Relaxed crystal structures

CePoO4 (P4/mmm), relaxed in r2SCAN:
{"group": "P4/mmm", "cell": {"a": 3.849, "c": 5.435}, "sites": [["Ce", "1a", 0, 0, 0], ["Po", "1d", 0.5, 0.5, 0.5], ["O", "4i", 0, 0.5, 0.2513]]}

K2PoO3 (P63), relaxed in r2SCAN:
{"group": "P6_3", "cell": {"a": 6.405, "c": 6.794}, "sites": [["K", "2a", 0, 0, 0], ["K", "2b", "1/3", "2/3", 0.6148], ["Po", "2b", "1/3", "2/3", 0.1296], ["O", "6c", 0.0809, 0.3818, 0.2722]]}

Cs2PoO3 (P63), relaxed in r2SCAN:
{"group": "P6_3", "cell": {"a": 6.975, "c": 7.718}, "sites": [["Cs", "2a", 0, 0, 0], ["Cs", "2b", "1/3", "2/3", 0.645], ["Po", "2b", "1/3", "2/3", 0.1637], ["O", "6c", 0.1113, 0.395, 0.2829]]}

CaPoO3 (P63), relaxed in r2SCAN:
{"group": "P6_3", "cell": {"a": 5.997, "c": 6.102}, "sites": [["Ca", "2a", 0, 0, 0], ["Po", "2b", "1/3", "2/3", 0.0986], ["O", "6c", 0.122, 0.3362, 0.2548]]}

BaPoO3 (P63mc), relaxed in r2SCAN:
{"group": "P6_3mc", "cell": {"a": 6.471, "c": 7.273}, "sites": [["Ba", "2a", 0, 0, 0], ["Po", "2b", "1/3", "2/3", 0.1395], ["O", "6c", 0.1761, 0.8239, 0.2618]]}

MgPoO3 (P63), relaxed in r2SCAN:
{"group": "P6_3", "cell": {"a": 5.573, "c": 5.26}, "sites": [["Mg", "2a", 0, 0, 0], ["Po", "2b", "1/3", "2/3", 0.0524], ["O", "6c", 0.0791, 0.3198, 0.2492]]}

Cs2PoO3 (P-3), relaxed in r2SCAN:
{"group": "P-3", "cell": {"a": 6.896, "c": 7.867}, "sites": [["Cs", "1a", 0, 0, 0], ["Cs", "1b", 0, 0, 0.5], ["Cs", "2d", "1/3", "2/3", 0.6185], ["Po", "2d", "1/3", "2/3", 0.1421], ["O", "6g", 0.115, 0.3897, 0.2594]]}

Cs2PoO3 (P321), relaxed in r2SCAN:
{"group": "P321", "cell": {"a": 6.875, "c": 7.919}, "sites": [["Cs", "1a", 0, 0, 0], ["Cs", "1b", 0, 0, 0.5], ["Cs", "2d", "1/3", "2/3", 0.6184], ["Po", "2d", "1/3", "2/3", 0.1439], ["O", "6g", 0.1168, 0.3883, 0.2607]]}
